Relaxed structures from a DFT study of interstitial C near the interface of SiO2 on the polar faces of 4H-SiC

They can include metastable forms and reference structures, such as a clean host or a free molecule. Learned potentials proposed many of the starting structures, and made any amorphous part.

A periodic cell (C92H8O63Si120), relaxed in r2SCAN:
283
Lattice="11.0972 0 0 -0.4268 11.089 0 -0.8096 0.6209 25.9901" pbc="T T T"
C 4.062 4.632 0.498
C 4.937 1.629 0.632
C 3.17 7.62 0.635
C 7.955 1.034 0.742
C 1.885 2.376 0.748
C 0.964 5.291 0.725
C 6.158 6.861 0.698
C 8.286 9.014 0.722
C 2.319 10.554 0.747
C 10.852 0.102 0.761
C 10.009 3.04 0.78
C 7.029 3.884 0.777
C 9.176 6.055 0.819
C 0.183 8.282 0.802
C 5.302 9.807 0.775
Si 3.626 2.894 1.22
Si 2.749 5.846 1.164
Si 6.592 2.17 1.349
Si 5.736 5.127 1.291
Si 4.876 8.08 1.333
Si 1.894 8.814 1.341
Si 7.032 10.313 1.265
Si 1.46 0.655 1.37
Si 0.602 3.569 1.378
Si 8.732 4.307 1.391
Si -0.23 6.578 1.43
Si 7.852 7.312 1.361
Si 9.987 9.492 1.385
Si 4.034 11.038 1.351
Si 9.631 1.355 1.492
C 2.744 5.84 3.118
C 6.587 2.149 3.233
C 3.616 2.896 3.151
C 5.723 5.11 3.19
C 7.869 7.315 3.237
C 4.874 8.07 3.214
C 1.9 8.804 3.227
C 7.028 10.308 3.186
C 4.031 11.034 3.231
C 1.465 0.665 3.251
C 9.596 1.383 3.325
C 0.613 3.604 3.255
C 8.729 4.351 3.261
C -0.228 6.569 3.283
C 9.998 9.518 3.261
Si 3.18 1.177 3.847
Si 5.303 3.386 3.836
Si 2.335 4.123 3.812
Si 4.442 6.339 3.818
Si 1.49 7.07 3.845
Si 6.586 8.569 3.834
Si 6.165 0.427 3.855
Si 0.205 1.892 3.913
Si 8.292 2.629 3.886
Si 10.439 4.84 3.886
Si 7.431 5.591 3.853
Si 9.576 7.801 3.887
Si 3.602 9.306 3.859
Si 0.615 10.025 3.877
Si 8.72 10.747 3.894
C 6.162 0.419 5.747
C 5.304 3.384 5.736
C 2.335 4.127 5.724
C 7.433 5.597 5.742
C 4.445 6.345 5.722
C 1.485 7.075 5.74
C 6.581 8.567 5.732
C 3.177 1.175 5.75
C 0.193 1.898 5.787
C 8.288 2.633 5.764
C 10.434 4.851 5.763
C 9.576 7.808 5.766
C 3.6 9.306 5.753
C 0.614 10.031 5.769
C 8.715 10.756 5.773
Si 1.474 0.671 6.396
Si 9.57 1.397 6.38
Si 6.576 2.141 6.371
Si 3.604 2.896 6.379
Si 0.631 3.631 6.373
Si 8.719 4.363 6.368
Si 5.72 5.114 6.357
Si 2.754 5.847 6.375
Si -0.225 6.58 6.367
Si 7.855 7.329 6.36
Si 4.876 8.069 6.367
Si 1.9 8.8 6.384
Si 10.002 9.533 6.394
Si 7.006 10.28 6.39
Si 4.029 11.029 6.384
C 9.565 1.4 8.25
C 0.633 3.637 8.25
C 8.719 4.366 8.243
C 5.715 5.12 8.239
C -0.223 6.59 8.242
C 7.85 7.34 8.235
C 1.469 0.678 8.283
C 6.569 2.135 8.252
C 3.603 2.894 8.277
C 2.75 5.85 8.273
C 4.876 8.071 8.263
C 1.897 8.803 8.273
C 10 9.541 8.276
C 7.002 10.286 8.28
C 4.024 11.028 8.28
Si 10.027 3.117 8.843
Si 6.98 3.866 8.834
Si 9.152 6.124 8.825
Si 7.859 0.925 8.907
Si 4.87 1.661 8.933
Si 1.899 2.411 8.915
Si 4.022 4.618 8.914
Si 1.043 5.357 8.904
Si 6.153 6.839 8.889
Si 3.178 7.574 8.915
Si 0.188 8.31 8.898
Si 8.284 9.054 8.9
Si 5.297 9.792 8.92
Si 2.321 10.53 8.909
Si -0.676 11.274 8.898
C 10.036 3.11 10.701
C 6.969 3.86 10.685
C 9.149 6.133 10.673
C 7.856 0.932 10.812
C 1.892 2.424 10.816
C 4.024 4.623 10.821
C 1.042 5.361 10.812
C 6.153 6.841 10.788
C 3.181 7.581 10.823
C 0.181 8.309 10.788
C 8.279 9.057 10.795
C 5.294 9.795 10.826
C 2.314 10.535 10.794
C -0.685 11.286 10.784
C 4.863 1.663 10.862
Si 8.717 4.368 11.099
Si 1.457 0.688 11.39
Si 9.563 1.437 11.431
Si 6.588 2.175 11.446
Si 0.591 3.643 11.441
Si 5.756 5.104 11.394
Si -0.269 6.575 11.396
Si 7.868 7.311 11.393
Si 1.884 8.814 11.421
Si 9.997 9.557 11.39
Si 7.004 10.291 11.442
Si 3.583 2.916 11.494
Si 2.754 5.858 11.459
Si 4.889 8.072 11.471
Si 4.006 11.011 11.478
C 8.72 4.357 12.823
C 1.454 0.695 13.238
C 5.8 5.091 13.276
C -0.297 6.55 13.298
C 7.887 7.285 13.291
C 1.863 8.816 13.298
C 9.996 9.574 13.256
C 7.002 10.295 13.335
C 9.55 1.466 13.386
C 6.599 2.189 13.38
C 0.55 3.654 13.385
C 2.774 5.878 13.369
C 4.907 8.071 13.422
C 3.999 10.999 13.402
C 3.561 2.939 13.452
Si 10.18 4.808 13.847
Si 7.621 5.451 13.805
Si 9.585 7.832 13.847
Si 0.184 1.901 13.919
Si 8.337 2.892 13.871
Si 4.548 6.313 13.943
Si 1.407 7.091 13.902
Si 0.594 10.069 13.877
Si 8.714 10.795 13.925
Si 6.148 0.445 13.969
Si 3.133 1.169 13.951
Si 5.323 3.421 13.961
Si 2.228 4.215 14.048
Si 6.655 8.542 13.98
Si 3.541 9.238 14.037
C 8.707 4.412 15.148
H 1.246 7.168 15.349
O 9.543 7.967 15.478
O 0.622 10.256 15.52
O 6.025 0.461 15.589
O 2.896 1.072 15.576
O 0.316 1.711 15.556
O 5.466 3.612 15.597
O 4.821 6.176 15.575
O 6.999 8.579 15.614
O 8.726 10.543 15.562
O 1.985 4.525 15.667
O 3.324 8.976 15.663
Si 8.502 9.031 16.142
Si 1.427 0.636 16.179
H 8.691 4.445 16.233
Si 5.183 4.903 16.535
H 10.358 1.754 17.023
Si 2.39 5.174 17.11
O 2.419 6.805 17.118
Si 3.063 8.297 17.121
Si 6.239 0.719 17.154
O 7.454 1.771 17.323
O 3.872 4.619 17.426
O 6.303 5.167 17.667
O 8.819 8.963 17.709
O 4.905 1.351 17.847
O 6.157 10.358 17.811
C 1.571 1.268 17.939
O 10.022 1.453 17.884
O 4.491 8.229 17.855
O 2.088 9.247 18.04
Si 8.637 2.119 18.371
O 1.506 4.643 18.353
O 8.818 3.736 18.491
Si 5.66 9.033 18.607
O 9.049 6.455 18.665
O 6.815 7.942 18.887
Si 8.43 7.938 18.9
O 1.908 0.579 18.968
Si 4.634 2.132 19.252
Si 5.98 4.874 19.27
O 3.202 2.816 19.408
Si 8.8 5.048 19.45
Si 1.604 10.043 19.351
O 5.743 3.278 19.458
Si 1.938 3.758 19.655
O 8.203 1.432 19.773
H 4.876 5.679 19.782
O 0.114 9.702 19.807
O 5.145 9.541 20.038
O 7.329 5.192 20.109
O 0.628 2.986 20.23
O 8.953 8.538 20.303
O 4.77 1.004 20.397
O 9.893 4.851 20.613
O 2.66 10.038 20.578
Si 4.194 10.55 20.834
O 2.418 4.764 20.875
Si 10.019 9.587 20.904
Si 8.719 1.168 21.277
Si -0.438 3.593 21.296
O 9.272 10.963 21.284
O 9.598 2.459 21.712
O 1.025 6.751 21.799
O 7.415 0.965 22.238
Si 1.652 5.3 22.19
O -0.383 9.002 22.233
O 4.736 10.522 22.345
O 0.439 4.236 22.52
Si 0.142 7.616 22.838
Si 5.724 11.539 23.136
O 9.926 6.733 23.214
O 2.542 5.554 23.52
O 5.221 1.577 23.787
O 8.795 4.431 24.099
O 1.095 7.899 24.12
O 4.1 3.704 24.21
O 9.723 2.001 24.313
O 5.099 5.99 24.314
O 3.914 8.158 24.274
O 6.648 8.293 24.27
O 2.372 10.095 24.319
O 8.757 10.322 24.346
O 0.009 11.263 24.321
O 2.642 1.568 24.353
O 6.26 10.757 24.426
Si 9.551 5.838 24.489
Si 3.689 5.185 24.605
Si 4.088 2.205 24.733
Si 5.316 7.519 24.822
Si 2.425 8.547 24.782
Si 7.349 9.665 24.871
Si 1.507 11.313 24.895
Si 9.64 11.609 24.889
Si 8.774 3.101 25.049
O 7.407 2.158 25.335
O -0.124 5.641 25.292
O 8.508 6.742 25.355
H 0.99 3.009 25.643
H 6.253 4.493 25.673
H -0.651 8.864 25.698
H 4.457 10.434 25.673

A periodic cell (C92H8O63Si120), relaxed in r2SCAN:
283
Lattice="11.0972 0 0 -0.4268 11.089 0 -0.8096 0.6209 25.9901" pbc="T T T"
C 4.064 4.625 0.498
C 4.933 1.625 0.632
C 3.174 7.617 0.621
C 7.963 1.031 0.722
C 1.887 2.372 0.747
C 0.972 5.293 0.717
C 6.16 6.853 0.69
C 8.279 9.015 0.692
C 2.319 10.55 0.747
C 10.852 0.1 0.752
C 10.015 3.042 0.773
C 7.035 3.88 0.766
C 9.182 6.055 0.813
C 0.185 8.278 0.793
C 5.306 9.805 0.772
Si 3.628 2.888 1.222
Si 2.756 5.844 1.16
Si 6.597 2.164 1.334
Si 5.741 5.12 1.284
Si 7.855 7.311 1.345
Si 4.88 8.075 1.324
Si 1.897 8.808 1.333
Si 7.036 10.31 1.257
Si 4.036 11.032 1.348
Si 1.461 0.651 1.367
Si 0.607 3.569 1.37
Si 8.739 4.306 1.383
Si -0.224 6.575 1.426
Si 9.985 9.488 1.366
Si 9.635 1.354 1.481
C 2.754 5.832 3.115
C 1.472 0.657 3.248
C 6.597 2.139 3.222
C 3.623 2.886 3.151
C 0.622 3.598 3.25
C 5.732 5.1 3.184
C 7.878 7.308 3.226
C 4.882 8.06 3.207
C 1.908 8.794 3.221
C 10.003 9.509 3.248
C 7.038 10.3 3.179
C 4.038 11.025 3.228
C 9.605 1.376 3.317
C 8.738 4.343 3.254
C -0.218 6.56 3.279
Si 6.175 0.417 3.848
Si 3.188 1.167 3.845
Si 5.313 3.375 3.83
Si 2.344 4.114 3.809
Si 7.441 5.582 3.845
Si 4.452 6.329 3.813
Si 1.501 7.06 3.841
Si 6.595 8.56 3.827
Si 0.214 1.884 3.908
Si 8.301 2.62 3.878
Si 10.449 4.832 3.881
Si 9.585 7.793 3.878
Si 3.61 9.295 3.854
Si 0.623 10.015 3.869
Si 8.73 10.739 3.886
C 6.175 0.405 5.742
C 3.189 1.16 5.748
C 5.318 3.368 5.732
C 2.348 4.113 5.723
C 7.447 5.583 5.736
C 4.459 6.331 5.718
C 1.499 7.061 5.737
C 6.595 8.553 5.726
C 3.613 9.291 5.749
C 0.206 1.885 5.783
C 8.302 2.618 5.759
C 10.448 4.837 5.76
C 9.59 7.794 5.761
C 0.627 10.017 5.764
C 8.729 10.742 5.768
Si 1.487 0.656 6.394
Si 9.584 1.383 6.376
Si 6.59 2.125 6.368
Si 3.618 2.88 6.376
Si 0.645 3.616 6.372
Si 8.733 4.348 6.363
Si 5.734 5.098 6.352
Si 2.768 5.831 6.373
Si -0.211 6.566 6.363
Si 7.87 7.314 6.354
Si 4.89 8.054 6.362
Si 1.913 8.786 6.38
Si 10.016 9.519 6.389
Si 7.02 10.265 6.385
Si 4.042 11.014 6.38
C 9.584 1.38 8.248
C 8.738 4.346 8.24
C 5.733 5.1 8.236
C -0.205 6.57 8.239
C 7.869 7.319 8.23
C 1.486 0.658 8.284
C 6.587 2.116 8.251
C 3.62 2.874 8.277
C 0.651 3.616 8.251
C 2.766 5.83 8.272
C 4.893 8.052 8.258
C 1.914 8.786 8.272
C 10.019 9.523 8.272
C 7.021 10.267 8.277
C 4.041 11.009 8.278
Si 10.046 3.095 8.844
Si 7 3.848 8.831
Si 9.17 6.102 8.821
Si 7.881 0.906 8.906
Si 4.888 1.64 8.932
Si 1.917 2.39 8.918
Si 4.041 4.597 8.912
Si 1.06 5.334 8.905
Si 6.171 6.819 8.884
Si 3.196 7.554 8.911
Si 0.206 8.289 8.895
Si 8.305 9.032 8.893
Si 5.314 9.772 8.915
Si 2.339 10.511 8.91
Si -0.657 11.254 8.9
C 10.058 3.082 10.706
C 6.993 3.838 10.682
C 9.172 6.106 10.67
C 7.885 0.909 10.815
C 1.914 2.398 10.825
C 4.046 4.598 10.821
C 1.06 5.33 10.816
C 6.174 6.816 10.783
C 3.201 7.555 10.818
C 0.203 8.283 10.786
C 8.306 9.029 10.785
C 5.316 9.771 10.822
C 2.335 10.512 10.8
C -0.661 11.262 10.792
C 4.886 1.639 10.862
Si 8.741 4.343 11.102
Si 1.479 0.663 11.406
Si 9.592 1.412 11.446
Si 6.614 2.154 11.44
Si 5.779 5.079 11.392
Si -0.248 6.548 11.396
Si 7.891 7.285 11.385
Si 1.906 8.786 11.418
Si 10.022 9.529 11.391
Si 7.033 10.261 11.426
Si 3.607 2.89 11.498
Si 0.611 3.609 11.454
Si 2.772 5.832 11.455
Si 4.909 8.046 11.465
Si 4.029 10.988 11.479
C 8.747 4.327 12.826
C 1.481 0.665 13.263
C 5.823 5.063 13.277
C -0.273 6.52 13.3
C 7.912 7.254 13.281
C 1.89 8.785 13.292
C 10.026 9.543 13.261
C 7.039 10.255 13.307
C 9.587 1.436 13.423
C 6.629 2.166 13.368
C 0.57 3.612 13.41
C 2.791 5.848 13.362
C 4.929 8.039 13.412
C 4.03 10.974 13.412
C 3.587 2.911 13.464
Si 7.645 5.424 13.803
Si 9.607 7.8 13.846
Si 6.2 0.41 13.927
Si 8.364 2.865 13.88
Si 10.203 4.781 13.855
Si 4.561 6.281 13.931
Si 1.431 7.063 13.904
Si 0.627 10.031 13.881
Si 8.74 10.759 13.927
Si 3.161 1.14 13.968
Si 0.224 1.86 13.99
Si 5.354 3.391 13.963
Si 2.247 4.188 14.048
Si 6.676 8.508 13.962
Si 3.567 9.205 14.039
C 8.726 4.393 15.152
H 1.274 7.14 15.352
O 6.202 0.407 15.543
O 9.556 7.931 15.476
O 0.678 10.197 15.524
O 2.925 1.054 15.6
O 5.506 3.574 15.609
O 4.797 6.123 15.562
O 7.01 8.537 15.594
O 8.742 10.502 15.563
O 0.4 1.641 15.652
O 1.977 4.494 15.662
O 3.335 8.938 15.652
Si 8.505 8.988 16.139
Si 1.503 0.531 16.228
H 8.707 4.433 16.239
Si 5.17 4.869 16.529
Si 6.497 0.674 17.087
Si 2.397 5.147 17.098
O 2.525 6.754 17.1
Si 3.099 8.282 17.133
H 10.472 1.785 17.158
O 7.618 1.819 17.258
O 3.855 4.506 17.404
O 6.247 5.242 17.671
O 8.812 8.929 17.699
O 4.564 8.273 17.809
O 6.405 10.332 17.784
O 3.707 11.233 17.817
O 1.114 11.482 17.826
C 4.873 1.132 17.91
O 10.124 1.635 18.05
O 2.034 9.063 18.069
O 1.464 4.646 18.325
Si 8.682 2.209 18.422
O 8.72 3.824 18.596
Si 5.671 9.125 18.604
O 8.968 6.499 18.748
Si 1.496 10.324 18.937
Si 8.414 8.009 18.96
O 6.799 8.054 19.054
Si 4.423 2.326 19.314
Si 5.826 5.12 19.271
O 2.845 2.636 19.359
O 5.361 3.594 19.54
Si 8.659 5.128 19.554
Si 1.77 3.788 19.676
H 4.791 6.069 19.669
O 0.084 10.033 19.679
O 8.152 1.478 19.772
O 5.006 9.772 19.911
O 0.401 3.12 20.208
O 7.166 5.301 20.155
O 2.512 10.595 20.208
O 9.043 8.64 20.293
O 4.83 1.282 20.481
Si 4.054 10.799 20.695
O 9.692 4.947 20.775
Si -0.997 9.735 20.831
O 2.368 4.71 20.893
Si 8.649 1.188 21.284
O 9.267 11.039 21.314
Si -0.6 3.672 21.366
O 9.456 2.517 21.763
O 1.019 6.739 21.779
O -0.254 9.071 22.111
O 7.327 0.917 22.197
Si 1.611 5.29 22.209
O 4.531 10.607 22.236
O 0.37 4.26 22.548
Si 0.165 7.679 22.782
Si 5.612 11.501 23.068
O 9.939 6.83 23.219
O 2.52 5.534 23.524
O 5.203 1.553 23.818
O 8.835 4.457 24.089
O 1.122 7.937 24.07
O 4.093 3.696 24.205
O 9.773 2.026 24.315
O 5.082 5.98 24.304
O 3.932 8.168 24.262
O 6.673 8.243 24.266
O 2.401 10.116 24.33
O 8.71 10.368 24.323
O 6.166 10.656 24.316
O 0.001 11.224 24.325
O 2.609 1.583 24.359
Si 9.581 5.879 24.469
Si 3.677 5.173 24.604
Si 4.066 2.2 24.737
Si 5.321 7.505 24.811
Si 2.442 8.56 24.765
Si 7.318 9.662 24.83
Si 1.5 11.312 24.895
Si 9.635 11.616 24.879
Si 8.8 3.117 25.036
O 7.446 2.137 25.312
O -0.099 5.664 25.277
O 8.531 6.751 25.354
H 0.996 3.004 25.642
H 6.259 4.491 25.662
H -0.643 8.852 25.688
H 4.463 10.435 25.67

A periodic cell (C92H8O63Si120), relaxed in r2SCAN:
283
Lattice="11.0972 0 0 -0.4268 11.089 0 -0.8096 0.6209 25.9901" pbc="T T T"
C 4.064 4.644 0.5
C 4.937 1.641 0.639
C 3.176 7.635 0.638
C 7.961 1.049 0.739
C 0.969 5.306 0.726
C 6.164 6.872 0.699
C 8.293 9.022 0.73
C 10.856 0.112 0.769
C 1.887 2.388 0.754
C 10.013 3.055 0.784
C 7.033 3.897 0.778
C 9.179 6.067 0.828
C 0.188 8.294 0.807
C 5.306 9.82 0.782
C 2.322 10.566 0.755
Si 3.629 2.906 1.226
Si 2.754 5.86 1.164
Si 6.597 2.182 1.348
Si 5.74 5.138 1.29
Si 4.882 8.092 1.335
Si 1.9 8.826 1.344
Si 7.038 10.325 1.263
Si 1.464 0.667 1.376
Si 0.606 3.583 1.379
Si 8.736 4.319 1.396
Si -0.225 6.59 1.434
Si 7.856 7.322 1.367
Si 9.993 9.502 1.39
Si 4.038 11.05 1.356
Si 9.636 1.368 1.493
C 2.752 5.85 3.12
C 6.595 2.159 3.234
C 3.623 2.906 3.155
C 5.73 5.12 3.191
C 7.877 7.324 3.243
C 4.882 8.079 3.217
C 1.908 8.814 3.231
C 7.037 10.318 3.188
C 4.038 11.044 3.236
C 1.472 0.675 3.256
C 9.604 1.393 3.327
C 0.62 3.615 3.257
C 8.736 4.36 3.265
C -0.22 6.578 3.287
C 10.006 9.527 3.266
Si 3.189 1.187 3.85
Si 5.311 3.395 3.837
Si 2.343 4.133 3.813
Si 4.45 6.348 3.818
Si 1.499 7.079 3.846
Si 6.594 8.579 3.837
Si 6.174 0.436 3.856
Si 0.213 1.902 3.914
Si 8.3 2.638 3.887
Si 10.447 4.85 3.887
Si 7.439 5.6 3.855
Si 9.585 7.81 3.89
Si 3.61 9.315 3.861
Si 0.624 10.034 3.88
Si 8.728 10.757 3.895
C 6.174 0.425 5.749
C 5.316 3.39 5.737
C 2.346 4.135 5.726
C 7.444 5.604 5.744
C 4.457 6.352 5.723
C 1.496 7.083 5.742
C 6.593 8.574 5.735
C 3.188 1.182 5.753
C 0.204 1.905 5.788
C 8.3 2.639 5.766
C 10.446 4.859 5.765
C 9.588 7.815 5.769
C 3.611 9.313 5.755
C 0.626 10.038 5.772
C 8.727 10.762 5.775
Si 1.486 0.678 6.396
Si 9.582 1.404 6.38
Si 6.589 2.147 6.371
Si 3.616 2.903 6.378
Si 0.643 3.638 6.373
Si 8.73 4.37 6.367
Si 5.733 5.121 6.356
Si 2.766 5.854 6.375
Si -0.213 6.588 6.367
Si 7.867 7.336 6.361
Si 4.888 8.076 6.368
Si 1.912 8.807 6.385
Si 10.015 9.54 6.395
Si 7.018 10.286 6.392
Si 4.041 11.035 6.384
C 0.647 3.642 8.249
C 8.734 4.37 8.243
C 5.731 5.125 8.239
C -0.208 6.596 8.243
C 7.866 7.344 8.237
C 1.483 0.681 8.284
C 9.58 1.403 8.251
C 6.585 2.139 8.252
C 3.618 2.9 8.275
C 2.764 5.857 8.272
C 4.891 8.075 8.264
C 1.912 8.809 8.276
C 10.017 9.546 8.278
C 7.019 10.289 8.283
C 4.04 11.031 8.281
Si 10.041 3.119 8.842
Si 6.996 3.871 8.832
Si 9.167 6.126 8.824
Si 7.877 0.928 8.907
Si 4.886 1.665 8.929
Si 1.913 2.415 8.909
Si 4.038 4.625 8.908
Si 1.059 5.362 8.902
Si 6.168 6.844 8.889
Si 3.194 7.58 8.916
Si 0.204 8.314 8.9
Si 8.303 9.057 8.901
Si 5.314 9.794 8.92
Si 2.337 10.535 8.909
Si -0.661 11.278 8.9
C 10.05 3.108 10.701
C 6.987 3.861 10.683
C 9.168 6.132 10.672
C 7.878 0.931 10.814
C 1.908 2.426 10.809
C 4.043 4.631 10.812
C 1.059 5.363 10.808
C 6.171 6.844 10.789
C 3.198 7.586 10.825
C 0.202 8.312 10.793
C 8.306 9.055 10.796
C 5.317 9.793 10.826
C 2.333 10.539 10.798
C -0.666 11.288 10.791
C 4.882 1.666 10.856
Si 8.733 4.368 11.1
Si 1.475 0.693 11.39
Si 9.582 1.436 11.44
Si 6.609 2.174 11.441
Si 0.605 3.643 11.43
Si 5.775 5.106 11.391
Si -0.25 6.575 11.394
Si 7.889 7.31 11.391
Si 1.904 8.818 11.426
Si 10.021 9.558 11.399
Si 7.031 10.287 11.438
Si 3.6 2.925 11.472
Si 2.771 5.863 11.454
Si 4.906 8.072 11.477
Si 4.031 11.011 11.47
C 8.737 4.353 12.824
C 1.479 0.705 13.247
C 5.819 5.088 13.273
C -0.276 6.547 13.294
C 7.91 7.28 13.286
C 1.887 8.823 13.309
C 10.029 9.575 13.274
C 7.036 10.28 13.324
C 9.573 1.459 13.416
C 6.621 2.182 13.369
C 3.576 2.954 13.415
C 0.56 3.654 13.365
C 2.79 5.882 13.363
C 4.924 8.065 13.434
C 4.031 10.998 13.391
Si 10.194 4.809 13.845
Si 7.638 5.448 13.806
Si 9.607 7.825 13.848
Si 3.184 1.188 13.898
Si 0.207 1.917 13.923
Si 8.352 2.892 13.879
Si 5.34 3.412 13.937
Si 1.424 7.094 13.902
Si 0.627 10.076 13.887
Si 8.736 10.779 13.948
Si 6.19 0.43 13.953
Si 2.229 4.224 14.024
Si 4.565 6.301 13.951
Si 6.676 8.531 13.975
Si 3.565 9.242 14.056
C 8.723 4.413 15.151
H 1.254 7.182 15.346
O 2.988 1.142 15.535
O 9.57 7.947 15.477
O 0.699 10.317 15.542
O 6.139 0.38 15.562
O 0.39 1.763 15.589
O 5.447 3.555 15.57
O 1.899 4.542 15.627
O 4.82 6.122 15.578
O 7.016 8.542 15.604
O 8.752 10.502 15.584
O 3.329 9.011 15.688
Si 1.535 0.708 16.082
H 8.709 4.446 16.238
Si 8.509 8.984 16.158
Si 5.127 4.822 16.527
Si 6.311 0.634 17.138
H 10.331 1.623 17.096
Si 2.335 5.189 17.065
O 2.476 6.803 17.064
Si 3.116 8.288 17.143
O 7.465 1.752 17.314
O 3.769 4.518 17.344
O 1.654 0.77 17.704
O 6.193 5.03 17.705
O 8.809 8.841 17.718
O 4.911 1.1 17.755
O 4.571 8.227 17.818
O 6.313 10.292 17.795
O 10.001 1.391 17.974
O 2.134 9.12 18.159
O 1.399 4.746 18.306
Si 8.613 2.085 18.401
O 8.822 3.693 18.524
C 2.567 0.575 18.619
Si 5.69 9.049 18.631
O 8.841 6.349 18.771
Si 8.405 7.89 18.963
Si 4.159 1.799 19.062
O 6.804 7.972 19.059
Si 5.722 4.577 19.25
O 2.835 2.772 19.298
O 5.3 3.034 19.269
Si 8.575 4.94 19.533
Si 1.701 10.019 19.452
Si 1.761 3.88 19.646
O 8.137 1.438 19.808
H 4.692 5.483 19.759
O 0.139 9.93 19.805
O 5.084 9.629 19.986
O 7.077 4.836 20.121
O 0.409 3.161 20.17
O 9.089 8.502 20.286
O 4.477 0.955 20.443
O 9.601 4.864 20.782
O 2.632 9.827 20.77
O 2.337 4.793 20.875
Si 10.056 9.64 20.886
Si 4.12 10.512 20.904
Si 8.671 1.16 21.298
Si -0.591 3.654 21.35
O 9.202 10.942 21.29
O 9.566 2.424 21.768
O 0.994 6.772 21.812
Si 1.595 5.317 22.211
O -0.327 9.064 22.213
O 7.385 0.972 22.274
O 4.764 10.487 22.373
O 0.363 4.274 22.532
Si 0.139 7.671 22.843
O 9.913 6.81 23.239
Si 5.709 11.532 23.165
O 2.514 5.539 23.527
O 5.19 1.557 23.809
O 8.809 4.455 24.099
O 1.103 7.932 24.123
O 4.113 3.717 24.216
O 9.741 2.023 24.336
O 5.084 6.008 24.309
O 3.919 8.18 24.276
O 6.651 8.305 24.271
O 2.388 10.126 24.33
O 0.009 11.265 24.329
O 2.617 1.602 24.369
O 8.756 10.339 24.352
Si 9.552 5.871 24.49
O 6.258 10.77 24.464
Si 3.68 5.194 24.602
Si 4.074 2.22 24.743
Si 5.317 7.533 24.82
Si 2.433 8.574 24.784
Si 7.353 9.674 24.879
Si 1.505 11.333 24.903
Si 9.642 11.622 24.897
Si 8.781 3.124 25.052
O 7.411 2.179 25.333
O -0.123 5.667 25.292
O 8.499 6.753 25.366
H 0.994 3.019 25.648
H 6.258 4.505 25.674
H -0.645 8.876 25.702
H 4.457 10.448 25.68
